Relaxed structures from a DFT study of one H2O molecule in amorphous SiOCN with 11% H (modelled as Si40O40N18C10H14)

They can include metastable forms, forms that only their symmetry keeps from distorting, and reference structures, such as a clean host or a free molecule. Many lattices were held, and may come from another functional. Learned potentials proposed many of the starting structures, and made any amorphous part.

A cell of the film with one added H2O (10 C, 16 H, 18 N, 41 O and 40 Si atoms), relaxed in r2SCAN+rVV10:
125
Lattice="11.2097 -0.1051 0.1623 -0.1026 11.5566 -0.0833 0.1609 -0.0828 11.475" pbc="T T T"
Si 4.422 4.345 0.149
H 6.251 1.805 0.174
Si 5.141 7.054 0.182
O -0.002 1.253 0.344
C 6.147 0.723 0.36
O 10.267 9.048 0.449
Si 0.535 9.824 0.441
Si 3.443 9.256 0.487
Si 8.215 7.204 0.599
N 1.828 8.708 0.624
C 6.685 6.156 0.737
Si 7.918 0.323 0.946
Si 4.337 0.566 0.949
H 0.315 3.714 1.031
O 4.487 8.183 1.134
O 8.806 1.672 1.307
O 3.827 10.612 1.321
H 1.662 8.138 1.456
Si 10.395 1.675 1.779
N 0.039 3.244 1.89
N 4.844 4.239 1.891
O 0.495 10.41 1.991
O 8.841 7.203 2.063
O 4.067 1.681 2.168
O 7.775 10.934 2.201
Si 6.142 5.344 2.288
N 7.613 4.632 2.846
Si 4.481 3.013 3.105
Si 8.741 5.946 3.075
N 10.485 0.734 3.199
O 10.154 5.245 3.154
O 5.79 6.471 3.446
Si 11.174 4.043 3.464
Si 10.873 10.702 3.482
O 6.868 8.909 3.577
Si 7.897 10.16 3.615
O 5.935 2.786 3.849
O 8.384 2.059 3.947
O 1.132 5.072 3.929
H 0.767 7.963 3.895
N 9.539 9.625 3.883
Si 7.436 3.372 4.005
Si 6.675 7.502 4.369
Si 9.852 1.631 4.486
H 2.338 3.069 4.464
O 10.74 2.983 4.626
C 8.423 6.861 4.583
C 3.383 3.306 4.707
O 0.562 10.922 4.728
C 0.271 7.718 4.845
Si 9.675 8.218 4.939
O 7.402 11.039 4.932
H 3.718 2.408 5.26
Si 0.601 5.922 5.267
H 4.881 11.463 5.439
N 7.888 4.047 5.508
H 0.753 8.364 5.595
O 5.873 7.806 5.741
Si 8.701 5.551 5.788
N 9.794 0.63 5.869
O 4.107 5.966 6.008
Si 0.086 0.003 6.216
O 4.594 0.491 6.188
Si 3.184 4.62 6.166
N 10.363 5.253 6.194
Si 8.214 0.194 6.307
O 1.741 5.424 6.311
O 9.159 8.662 6.436
H 5.347 0.993 6.537
O 7.389 1.575 6.655
O 0.81 1.31 6.832
Si 4.838 7.176 6.818
Si 7.779 3.146 6.958
O 7.939 6.122 7.068
O 0.039 10.441 7.319
O 8.25 10.813 7.536
O 3.344 3.836 7.628
O 4.112 8.425 7.558
H 3.465 11.325 7.63
Si 10.51 4.486 7.728
H 1.575 7.637 7.817
Si 8.622 9.244 7.844
N 9.201 3.38 7.908
N 6.57 3.877 7.936
O 0.565 3.659 7.986
O 5.504 6.351 8.025
Si 6.886 5.557 8.139
Si 0.619 2.058 8.278
O 7.181 8.727 8.444
N 3.132 10.856 8.476
C 1.632 8.309 8.68
Si 0.293 9.57 8.736
O 10.556 5.717 8.822
Si 3.269 9.181 8.756
O 4.785 2.103 8.99
Si 3.326 2.904 8.995
N 2.077 1.716 9.071
C 9.799 8.7 9.197
Si 6.17 2.881 9.275
O 7.52 1.928 9.436
N 10.426 1.54 9.463
Si 9.028 2.613 9.474
C 7.755 6.184 9.576
Si 9.543 6.73 9.573
H 1.481 7.69 9.577
Si 2.501 0.207 9.827
Si 7.036 7.86 9.804
O 5.513 7.704 10.233
C 0.772 10.753 10.207
O 3.721 9.354 10.349
N 6.009 3.898 10.647
Si 10.688 0.337 10.697
C 3.111 3.592 10.747
H 2.411 4.439 10.75
H 6.274 0.209 10.82
N 8.818 3.779 10.762
Si 7.425 4.88 10.87
Si 9.266 9.425 10.852
O 3.452 0.655 11.131
H 9.67 4.259 11.053
N 9.062 11.121 11.073
H 2.612 2.755 11.235
O 9.686 6.513 11.216
N 7.86 8.531 11.227
O 4.186 5.84 11.456

A cell of the film with one added H2O (10 C, 16 H, 18 N, 41 O and 40 Si atoms), relaxed in r2SCAN+rVV10:
125
Lattice="11.2097 -0.1051 0.1623 -0.1026 11.5566 -0.0833 0.1609 -0.0828 11.475" pbc="T T T"
Si 4.416 4.362 0.147
H 6.26 1.816 0.174
Si 5.156 7.067 0.168
O -0.005 1.264 0.342
C 6.148 0.735 0.359
O 10.277 9.038 0.444
Si 0.549 9.808 0.447
Si 3.455 9.279 0.473
Si 8.228 7.2 0.595
N 1.853 8.715 0.617
C 6.691 6.16 0.731
Si 7.915 0.322 0.945
Si 4.34 0.578 0.948
H 0.277 3.732 1.045
O 4.532 8.221 1.109
O 8.802 1.672 1.306
O 3.835 10.627 1.32
H 1.764 8.142 1.469
Si 10.389 1.671 1.782
N 0.024 3.245 1.901
N 4.833 4.257 1.895
O 0.497 10.406 1.989
O 8.864 7.187 2.055
O 4.06 1.697 2.162
O 7.773 10.934 2.197
Si 6.148 5.349 2.278
N 7.611 4.639 2.846
H 3.654 7.214 2.917
O 2.693 7.146 3.013
Si 4.487 3.018 3.098
Si 8.747 5.946 3.08
N 10.483 0.726 3.199
O 10.152 5.234 3.202
H 2.493 6.212 3.175
O 5.772 6.488 3.425
Si 11.168 4.024 3.487
Si 10.874 10.691 3.48
O 6.869 8.908 3.561
Si 7.895 10.164 3.614
O 5.94 2.786 3.832
O 8.396 2.071 3.94
H 0.787 7.973 3.943
N 9.537 9.62 3.876
Si 7.438 3.374 4.004
O 1.137 5.048 3.951
Si 6.674 7.51 4.361
Si 9.852 1.618 4.492
H 2.37 2.985 4.535
O 10.756 2.96 4.648
C 8.412 6.863 4.579
C 3.404 3.302 4.732
O 0.559 10.92 4.729
C 0.25 7.721 4.865
Si 9.667 8.221 4.939
O 7.412 11.036 4.928
H 3.825 2.451 5.302
Si 0.587 5.933 5.28
N 7.873 4.052 5.507
H 0.721 8.347 5.639
O 5.864 7.806 5.728
Si 8.691 5.551 5.785
N 9.789 0.623 5.875
O 4.099 5.969 6.008
Si 3.173 4.632 6.186
N 10.351 5.243 6.19
Si 8.197 0.198 6.309
O 1.731 5.434 6.321
Si 11.284 -0.112 6.378
O 9.142 8.67 6.432
O 7.394 1.581 6.647
O 0.819 1.29 6.837
Si 4.834 7.185 6.81
Si 7.764 3.142 6.955
O 7.932 6.127 7.064
O 0.047 10.432 7.319
O 4.112 8.439 7.548
O 8.247 10.822 7.543
O 3.328 3.849 7.645
H 3.233 11.333 7.582
Si 10.498 4.479 7.724
H 1.586 7.632 7.836
Si 8.62 9.253 7.842
N 9.187 3.382 7.909
N 6.558 3.882 7.934
O 0.554 3.649 7.972
O 5.499 6.36 8.016
Si 6.879 5.561 8.134
Si 0.608 2.052 8.277
O 7.181 8.732 8.443
N 3.148 10.875 8.482
C 1.643 8.315 8.69
Si 0.294 9.569 8.741
O 10.556 5.715 8.813
Si 3.278 9.193 8.751
O 4.764 2.117 9.008
Si 3.31 2.916 9.014
N 2.066 1.72 9.077
C 9.8 8.7 9.194
Si 6.157 2.885 9.27
O 7.505 1.931 9.436
N 10.416 1.535 9.461
Si 9.016 2.61 9.47
C 7.755 6.185 9.569
Si 9.545 6.729 9.564
H 1.502 7.709 9.597
Si 2.492 0.216 9.843
Si 7.044 7.862 9.799
O 5.516 7.705 10.214
C 0.771 10.755 10.212
O 3.747 9.396 10.333
N 6 3.907 10.645
Si 10.686 0.336 10.701
H 6.271 0.222 10.818
C 3.094 3.613 10.76
N 8.811 3.776 10.76
H 2.397 4.462 10.765
Si 7.423 4.881 10.862
Si 9.273 9.422 10.854
H 9.664 4.258 11.043
O 3.448 0.667 11.135
N 9.063 11.117 11.076
O 9.691 6.506 11.204
N 7.867 8.527 11.226
H 2.597 2.777 11.255
O 4.189 5.86 11.465

A cell of the film with one added H2O (10 C, 16 H, 18 N, 41 O and 40 Si atoms), relaxed in r2SCAN+rVV10:
125
Lattice="11.2097 -0.1051 0.1623 -0.1026 11.5566 -0.0833 0.1609 -0.0828 11.475" pbc="T T T"
H 6.219 1.832 0.129
Si 4.388 4.374 0.103
Si 5.11 7.084 0.134
C 6.113 0.75 0.315
O 10.234 9.082 0.406
Si 3.412 9.292 0.431
Si 0.504 9.855 0.39
O 11.174 1.176 0.458
Si 8.184 7.231 0.552
N 1.798 8.739 0.562
C 6.652 6.186 0.691
Si 7.885 0.35 0.899
Si 4.303 0.596 0.902
H 0.28 3.743 0.986
O 4.454 8.218 1.08
O 8.772 1.7 1.259
O 3.786 10.643 1.28
H 1.634 8.151 1.381
Si 10.361 1.704 1.73
N 0.005 3.272 1.844
N 4.811 4.267 1.846
O 0.476 10.434 1.946
O 8.816 7.226 2.014
O 4.03 1.709 2.12
Si 6.111 5.371 2.241
O 7.749 10.958 2.152
N 7.583 4.66 2.797
Si 8.713 5.971 3.029
N 10.455 0.76 3.149
Si 4.453 3.038 3.059
O 10.124 5.268 3.12
Si 11.146 4.065 3.423
O 5.759 6.498 3.399
Si 10.84 10.729 3.429
O 6.841 8.933 3.522
Si 7.868 10.188 3.569
O 5.909 2.81 3.793
H 0.739 7.987 3.845
N 9.515 9.651 3.837
O 8.36 2.09 3.895
O 1.106 5.092 3.885
Si 7.407 3.399 3.958
Si 6.647 7.529 4.32
Si 9.822 1.654 4.439
H 2.322 3.063 4.449
C 8.393 6.888 4.535
O 10.717 3.001 4.584
C 3.366 3.324 4.675
O 0.551 10.962 4.674
C 0.243 7.743 4.796
H 2.718 11.181 4.821
Si 9.647 8.243 4.892
O 7.373 11.059 4.882
H 4.228 10.999 5.107
H 3.723 2.436 5.232
Si 0.573 5.946 5.22
O 3.43 11.444 5.425
N 7.855 4.078 5.46
H 0.727 8.385 5.548
Si 8.671 5.577 5.74
O 5.841 7.839 5.689
N 9.762 0.642 5.813
O 4.08 5.992 5.961
Si 3.156 4.648 6.127
N 10.333 5.28 6.146
Si 11.258 -0.075 6.333
Si 8.171 0.224 6.258
O 1.714 5.454 6.264
O 9.134 8.687 6.39
O 7.377 1.608 6.602
O 0.774 1.335 6.787
Si 4.81 7.205 6.769
Si 7.743 3.171 6.908
O 7.91 6.151 7.021
O 0.022 10.46 7.265
O 4.082 8.455 7.506
O 8.221 10.84 7.487
H 3.185 11.308 7.496
O 3.308 3.872 7.593
Si 10.476 4.515 7.682
H 1.549 7.662 7.773
Si 8.591 9.273 7.795
N 9.166 3.414 7.862
O 0.531 3.688 7.937
N 6.537 3.907 7.889
O 5.477 6.385 7.977
Si 6.856 5.584 8.091
Si 0.583 2.088 8.233
O 7.15 8.754 8.396
N 3.118 10.894 8.426
C 1.606 8.338 8.633
Si 3.241 9.217 8.702
Si 0.263 9.595 8.69
O 10.525 5.748 8.773
N 2.041 1.744 9.024
O 4.744 2.137 8.959
Si 3.291 2.935 8.957
Si 6.133 2.908 9.223
C 9.768 8.73 9.15
N 10.39 1.57 9.416
O 7.484 1.958 9.391
Si 8.991 2.644 9.425
C 7.723 6.214 9.53
Si 9.511 6.759 9.525
H 1.461 7.722 9.533
Si 2.471 0.237 9.78
Si 7.004 7.888 9.756
O 5.479 7.736 10.185
C 0.738 10.784 10.159
O 3.695 9.409 10.294
Si 10.653 0.366 10.648
N 5.975 3.928 10.599
C 3.071 3.623 10.708
N 8.783 3.808 10.716
H 2.372 4.47 10.715
H 6.24 0.238 10.773
Si 7.39 4.908 10.822
Si 9.233 9.454 10.805
H 9.636 4.289 11.005
N 9.028 11.149 11.024
O 3.419 0.68 11.084
H 2.575 2.785 11.197
O 9.657 6.544 11.167
N 7.829 8.559 11.18
O 4.153 5.871 11.412

A cell of the film with one added H2O (10 C, 16 H, 18 N, 41 O and 40 Si atoms), relaxed in r2SCAN+rVV10:
125
Lattice="11.2097 -0.1051 0.1623 -0.1026 11.5566 -0.0833 0.1609 -0.0828 11.475" pbc="T T T"
O 4.089 5.89 0.029
Si 4.483 4.312 0.187
Si 5.202 7.026 0.227
C 6.069 0.53 0.294
O 10.3 9.011 0.468
Si 3.454 9.2 0.533
Si 0.565 9.785 0.459
O 11.089 1.131 0.587
Si 8.303 7.148 0.633
N 1.841 8.643 0.619
C 6.752 6.125 0.774
Si 7.82 0.148 0.886
Si 4.32 0.489 0.996
O 4.525 8.151 1.17
O 8.559 1.556 1.273
H 1.648 8.024 1.409
O 3.772 10.557 1.394
H 1.394 2.623 1.529
H 9.725 3.845 1.645
Si 10.111 1.642 1.771
N 4.923 4.19 1.921
N 10.504 3.281 1.972
O 0.545 10.384 1.999
O 8.994 7.097 2.071
O 4.118 1.618 2.226
O 7.75 10.799 2.163
Si 6.226 5.3 2.318
O 1.629 2.916 2.429
H 2.01 2.148 2.888
N 7.713 4.596 2.855
Si 4.573 2.977 3.137
Si 8.845 5.9 3.147
N 10.447 0.688 3.16
Si 0.077 4.009 3.215
O 10.238 5.213 3.46
O 5.84 6.395 3.492
Si 10.879 10.671 3.467
O 6.89 8.846 3.595
Si 7.916 10.101 3.614
O 6.033 2.733 3.842
O 1.232 4.982 3.869
H 0.786 7.912 3.868
N 9.569 9.576 3.876
O 8.491 2.067 3.985
Si 7.518 3.349 4.029
Si 6.709 7.453 4.405
Si 9.952 1.603 4.505
O 10.973 2.855 4.628
C 8.447 6.838 4.615
H 2.508 2.877 4.714
O 0.588 10.927 4.707
C 3.538 3.253 4.812
C 0.303 7.646 4.819
Si 9.717 8.177 4.948
O 7.463 11.017 4.909
Si 0.613 5.822 5.18
H 4.045 2.469 5.406
N 7.904 4.032 5.537
H 0.814 8.254 5.581
Si 8.75 5.517 5.809
O 5.908 7.775 5.774
N 9.846 0.601 5.888
O 4.109 5.976 6.074
Si 0.121 -0.038 6.224
Si 3.216 4.613 6.209
N 10.402 5.191 6.201
Si 8.248 0.168 6.298
O 1.749 5.349 6.263
O 9.217 8.632 6.449
O 7.445 1.547 6.656
O 0.879 1.239 6.869
Si 4.882 7.166 6.866
Si 7.808 3.109 6.973
O 7.994 6.09 7.098
O 0.103 10.386 7.317
O 8.28 10.772 7.524
O 4.177 8.424 7.617
O 3.36 3.837 7.682
Si 10.551 4.445 7.731
H 3.279 11.306 7.652
H 1.631 7.628 7.845
Si 8.659 9.21 7.85
N 9.231 3.349 7.928
O 0.596 3.607 7.991
N 6.601 3.844 7.959
O 5.555 6.329 8.059
Si 6.932 5.521 8.159
Si 0.647 2.014 8.301
O 7.229 8.691 8.479
N 3.192 10.85 8.552
C 1.684 8.293 8.715
O 10.603 5.673 8.829
Si 3.319 9.163 8.81
Si 0.328 9.539 8.752
O 4.801 2.087 9.041
Si 3.35 2.897 9.04
N 2.102 1.698 9.115
C 9.843 8.655 9.201
Si 6.202 2.849 9.296
N 10.449 1.493 9.477
O 7.547 1.891 9.465
Si 9.056 2.577 9.485
C 7.801 6.141 9.599
Si 9.591 6.686 9.574
H 1.528 7.667 9.607
Si 7.085 7.812 9.834
Si 2.499 0.192 9.884
C 0.782 10.74 10.242
O 5.561 7.679 10.276
O 3.765 9.352 10.4
Si 10.68 0.304 10.728
N 6.062 3.859 10.681
H 6.113 -0.05 10.791
C 3.158 3.568 10.799
N 8.873 3.745 10.779
H 2.427 4.385 10.853
Si 7.476 4.843 10.893
Si 9.309 9.363 10.852
H 9.738 4.255 10.972
N 9.055 11.048 11.048
O 3.394 0.629 11.224
O 9.754 6.47 11.213
H 2.702 2.692 11.256
N 7.919 8.468 11.259
H 6.378 1.506 11.508

A cell of the film with one added H2O (10 C, 16 H, 18 N, 41 O and 40 Si atoms), relaxed in r2SCAN+rVV10:
125
Lattice="11.5978 0.2171 0.1081 0.2184 11.4868 0.0479 0.108 0.0469 11.7764" pbc="T T T"
O 9.165 3.036 0.106
Si 4.694 10.034 0.142
Si 2.884 4.244 0.169
Si 7.194 6.707 0.235
N 6.404 10.628 0.158
O 1.507 5.111 0.382
Si 4.388 6.953 0.355
O 4.777 1.907 0.671
N 8.32 5.52 0.756
O 11.494 2.35 0.927
Si 6.088 2.772 1.057
O 5.852 6.894 1.155
O 3.052 7.155 1.199
O 7.149 1.554 1.365
Si 0.534 5.566 1.621
O 4.053 9.753 1.616
Si 7.111 11.432 1.586
O 3.226 3.755 1.684
O 11.718 7.367 1.768
N 10.843 4.675 2.022
O 8.61 10.886 2.064
Si 9.172 5.1 2.175
O 5.811 3.82 2.293
Si 11.371 3.065 2.426
O 8.391 3.789 2.772
Si 2.78 6.873 2.761
O 10.832 9.454 2.853
O 6.125 11.241 2.874
O 1.24 2.79 3.038
Si 0.367 8.093 3.005
Si 2.426 3.923 3.075
C 1.604 5.514 3.096
O 8.161 8.602 3.061
Si 9.25 9.83 3.12
O 9.24 6.317 3.237
N 2.103 8.431 3.215
Si 3.517 9.519 3.162
O 4.618 1.947 3.329
O 4.249 6.432 3.276
H 2.478 0.384 3.426
H 5.864 9.213 3.52
O 10.364 2.44 3.551
Si 5.08 3.446 3.709
Si 4.844 0.46 3.865
Si 8.231 7.284 4.031
C 3.379 11.163 3.96
Si 8.893 2.975 4.098
C 5.026 8.846 4.121
N 3.592 4.063 4.324
N 6.84 6.357 4.432
Si 5.243 7.064 4.398
H 8.003 0.651 4.472
O 11.641 7.432 4.508
Si 0.778 5.758 4.695
O 9.374 10.322 4.687
C 8.135 1.573 5.034
N 6.145 3.582 5.044
H 3.064 11.047 5.005
H 5.092 9.372 5.084
O 5.529 0.736 5.329
N 8.751 4.262 5.289
O 11.39 4.783 5.326
O 8.849 7.9 5.392
Si 7.17 4.946 5.507
Si 3.505 5.099 5.72
H 8.931 1.348 5.761
Si 6.49 1.998 5.792
O 1.98 5.697 5.825
N 4.533 6.483 5.854
Si 9.389 9.322 5.979
Si 10.073 4.603 6.272
H 11.802 8.702 6.412
O 9.79 6.043 6.894
O 6.493 8.121 6.915
O 3.986 4.183 6.996
C 10.884 8.832 6.986
O 8.324 9.917 7.082
Si 5.534 6.824 7.194
C 6.703 5.361 7.345
N 6.109 2.34 7.438
O 10.132 3.445 7.437
Si 5.482 3.957 7.69
Si 10.318 7.251 7.841
H 11.063 9.576 7.775
H 2.417 3.717 7.92
Si 7.537 8.805 7.985
O 1.613 3.568 8.449
H 1.089 4.387 8.362
O 4.727 7.303 8.545
N 11.479 6.352 8.81
C 8.745 7.624 8.772
Si 6.637 1.646 8.941
Si 9.496 3.194 8.94
Si 7.804 5.964 8.903
H 0.703 6.661 9.01
O 8.072 2.429 9.091
O 5.11 4.142 9.244
O 7.341 11.627 9.247
H 11.609 2.337 9.308
N 6.588 9.244 9.367
C 9.028 4.826 9.718
N 10.73 2.326 9.835
Si 5.587 7.918 9.824
H 9.754 10.619 9.755
O 5.335 1.709 9.907
H 2.518 3.031 10.038
Si 10.588 5.749 10.188
C 6.59 6.367 10.308
Si 7.362 10.448 10.383
Si 9.197 8.244 10.535
Si 5.59 4.857 10.602
C 9.226 10.09 10.553
N 2.977 2.862 10.945
Si 4.172 1.586 11.047
O 10.358 7.166 11.012
H 2.927 11.203 11.043
O 11.311 4.585 11.056
N 4.668 8.459 11.156
N 3.921 11.39 11.164
Si 10.833 3.036 11.4
Si 8.296 4.277 11.372
N 4.214 5.417 11.44
N 6.656 3.77 11.464
H 9.599 10.449 11.52
O 8.093 8.142 11.767

A cell of the film with one added H2O (10 C, 16 H, 18 N, 41 O and 40 Si atoms), relaxed in r2SCAN+rVV10:
125
Lattice="11.5978 0.2171 0.1081 0.2184 11.4868 0.0479 0.108 0.0469 11.7764" pbc="T T T"
O 9.174 3.053 0.122
Si 4.697 10.039 0.142
Si 2.885 4.255 0.165
Si 7.202 6.717 0.238
N 6.404 10.629 0.157
O 1.51 5.124 0.372
Si 4.398 6.953 0.361
O 4.777 1.906 0.669
N 8.314 5.524 0.765
O 11.505 2.355 0.932
Si 6.088 2.775 1.058
O 5.857 6.917 1.156
O 3.054 7.16 1.195
O 7.146 1.555 1.367
Si 0.535 5.565 1.617
O 4.055 9.75 1.612
Si 7.111 11.432 1.587
O 3.198 3.725 1.669
O 11.743 7.378 1.742
N 10.842 4.679 2.018
O 8.609 10.885 2.063
Si 9.169 5.103 2.18
O 5.798 3.827 2.287
Si 11.369 3.068 2.432
O 8.388 3.796 2.783
Si 2.782 6.874 2.761
O 10.83 9.451 2.838
O 6.122 11.24 2.872
Si 0.37 8.098 2.997
O 1.233 2.792 3.054
Si 2.425 3.92 3.076
C 1.605 5.515 3.088
O 8.159 8.6 3.059
Si 9.248 9.828 3.117
O 9.244 6.32 3.242
N 2.104 8.434 3.208
Si 3.521 9.52 3.162
O 4.621 1.949 3.325
O 4.252 6.435 3.269
H 2.478 0.384 3.418
H 5.865 9.209 3.525
O 10.359 2.443 3.552
Si 5.079 3.449 3.712
Si 4.844 0.463 3.864
Si 8.23 7.285 4.035
C 3.379 11.165 3.955
Si 8.891 2.979 4.109
C 5.026 8.845 4.123
N 3.591 4.066 4.322
N 6.84 6.356 4.434
Si 5.24 7.06 4.403
H 8.005 0.653 4.473
O 11.637 7.432 4.489
Si 0.779 5.762 4.69
O 9.375 10.322 4.682
C 8.136 1.572 5.039
N 6.152 3.581 5.038
H 3.061 11.049 4.999
H 5.089 9.371 5.085
O 5.529 0.736 5.326
N 8.753 4.262 5.305
O 11.387 4.788 5.316
O 8.846 7.904 5.393
Si 7.171 4.946 5.515
Si 3.496 5.09 5.738
H 8.93 1.345 5.767
Si 6.488 1.999 5.792
O 1.98 5.708 5.81
N 4.53 6.48 5.856
Si 9.391 9.325 5.98
Si 10.082 4.614 6.28
H 11.801 8.7 6.408
O 9.794 6.05 6.903
O 6.49 8.12 6.919
O 3.99 4.179 6.998
C 10.883 8.841 6.981
O 8.319 9.919 7.08
Si 5.532 6.821 7.195
N 6.102 2.338 7.435
O 10.161 3.447 7.443
C 6.702 5.36 7.351
Si 5.471 3.957 7.692
H 11.077 9.577 7.773
Si 10.331 7.262 7.85
Si 7.538 8.806 7.985
O 4.728 7.301 8.55
N 11.483 6.405 8.823
C 8.745 7.63 8.774
Si 6.645 1.646 8.931
Si 9.499 3.202 8.937
Si 7.813 5.968 8.901
O 8.07 2.442 9.07
H 0.673 6.755 9.062
H 11.552 2.13 9.33
O 5.113 4.141 9.252
O 7.357 11.633 9.254
N 6.586 9.25 9.369
C 9.039 4.828 9.721
Si 5.593 7.918 9.82
H 9.767 10.611 9.758
O 5.341 1.704 9.9
N 10.699 2.304 9.858
H 2.741 3.105 9.943
Si 10.613 5.754 10.168
C 6.595 6.37 10.314
O 1.508 8.203 10.356
Si 7.372 10.447 10.383
Si 9.209 8.239 10.538
H 2.467 8.277 10.492
Si 5.601 4.859 10.605
C 9.235 10.087 10.556
N 3.002 2.883 10.905
Si 4.189 1.581 11.041
O 11.33 4.575 11.036
O 10.349 7.146 11.038
H 2.929 11.197 11.02
N 4.644 8.459 11.144
H 1.151 7.929 11.215
N 3.919 11.392 11.162
Si 10.838 3.041 11.408
Si 8.303 4.286 11.375
N 6.664 3.769 11.464
N 4.226 5.417 11.45
H 9.608 10.447 11.523
O 8.097 8.151 11.768

A cell of the film with one added H2O (10 C, 16 H, 18 N, 41 O and 40 Si atoms), relaxed in r2SCAN+rVV10:
125
Lattice="11.5978 0.2171 0.1081 0.2184 11.4868 0.0479 0.108 0.0469 11.7764" pbc="T T T"
O 9.17 3.062 0.132
Si 4.696 10.039 0.148
Si 2.88 4.257 0.166
N 6.401 10.639 0.162
Si 7.191 6.722 0.253
O 1.507 5.119 0.39
Si 4.388 6.966 0.363
O 4.781 1.9 0.687
N 8.302 5.532 0.787
O 11.502 2.363 0.932
Si 6.089 2.775 1.069
O 5.843 6.902 1.167
O 3.051 7.16 1.205
O 7.153 1.561 1.373
Si 0.533 5.576 1.626
O 4.056 9.757 1.622
Si 7.114 11.438 1.587
O 3.228 3.757 1.676
O 11.719 7.377 1.777
N 10.843 4.684 2.026
O 8.613 10.889 2.053
Si 9.172 5.11 2.193
O 5.812 3.826 2.303
Si 11.375 3.075 2.432
O 8.396 3.797 2.793
Si 2.779 6.881 2.767
O 10.833 9.462 2.867
O 6.13 11.245 2.878
O 1.247 2.797 3.039
Si 0.367 8.1 3.015
O 8.165 8.599 3.041
Si 2.433 3.93 3.072
C 1.608 5.519 3.098
Si 9.246 9.835 3.113
N 2.104 8.438 3.222
Si 3.52 9.524 3.169
O 4.624 1.951 3.338
O 9.249 6.32 3.264
O 4.246 6.439 3.286
H 2.483 0.39 3.434
H 5.867 9.216 3.526
O 10.373 2.447 3.56
Si 5.086 3.45 3.72
Si 4.851 0.463 3.87
Si 8.228 7.296 4.032
C 3.384 11.168 3.967
Si 8.905 2.982 4.116
C 5.03 8.851 4.127
N 3.596 4.066 4.327
N 6.841 6.36 4.433
Si 5.244 7.068 4.406
H 8.013 0.661 4.478
O 11.644 7.434 4.514
Si 0.782 5.76 4.695
O 9.345 10.346 4.674
C 8.143 1.58 5.045
H 3.07 11.05 5.011
N 6.15 3.588 5.057
H 5.097 9.377 5.09
O 5.538 0.737 5.332
N 8.758 4.265 5.309
O 11.404 4.772 5.321
O 8.813 7.94 5.389
Si 7.18 4.954 5.513
Si 3.507 5.101 5.722
H 8.935 1.35 5.775
Si 6.497 1.999 5.797
O 1.984 5.699 5.826
N 4.536 6.486 5.862
Si 9.369 9.354 5.975
Si 10.084 4.642 6.276
H 11.78 8.738 6.393
O 9.827 6.114 6.822
O 6.485 8.128 6.929
O 3.997 4.196 7.008
C 10.864 8.876 6.969
O 8.303 9.939 7.085
Si 5.539 6.824 7.202
N 6.107 2.337 7.441
C 6.717 5.369 7.351
O 10.161 3.502 7.464
Si 5.506 3.96 7.688
Si 10.326 7.291 7.842
H 11.054 9.619 7.755
Si 7.537 8.816 7.99
H 2.919 4.719 8.351
H 0.752 5.892 8.493
O 4.728 7.289 8.561
C 8.749 7.637 8.777
Si 6.646 1.652 8.944
Si 7.815 5.976 8.92
N 11.423 6.461 8.866
Si 9.494 3.228 8.952
O 2.315 5.084 9.025
O 8.072 2.45 9.07
O 5.13 4.151 9.245
H 11.559 2.186 9.333
O 7.355 11.639 9.261
N 6.585 9.255 9.371
H 2.841 5.77 9.465
C 9.023 4.837 9.751
Si 5.594 7.925 9.833
H 9.757 10.614 9.762
O 5.344 1.716 9.913
N 10.699 2.323 9.86
H 2.676 3.109 10.001
Si 10.603 5.777 10.195
C 6.594 6.376 10.321
Si 7.366 10.454 10.391
Si 5.602 4.864 10.611
Si 9.19 8.248 10.551
C 9.227 10.094 10.563
N 3 2.867 10.939
O 11.326 4.591 11.043
H 2.93 11.209 11.046
Si 4.19 1.582 11.057
O 10.3 7.149 11.064
N 4.668 8.467 11.16
N 3.924 11.394 11.169
Si 10.834 3.058 11.413
Si 8.294 4.295 11.394
N 4.211 5.433 11.429
N 6.654 3.775 11.478
H 9.6 10.457 11.529
O 8.065 8.168 11.773
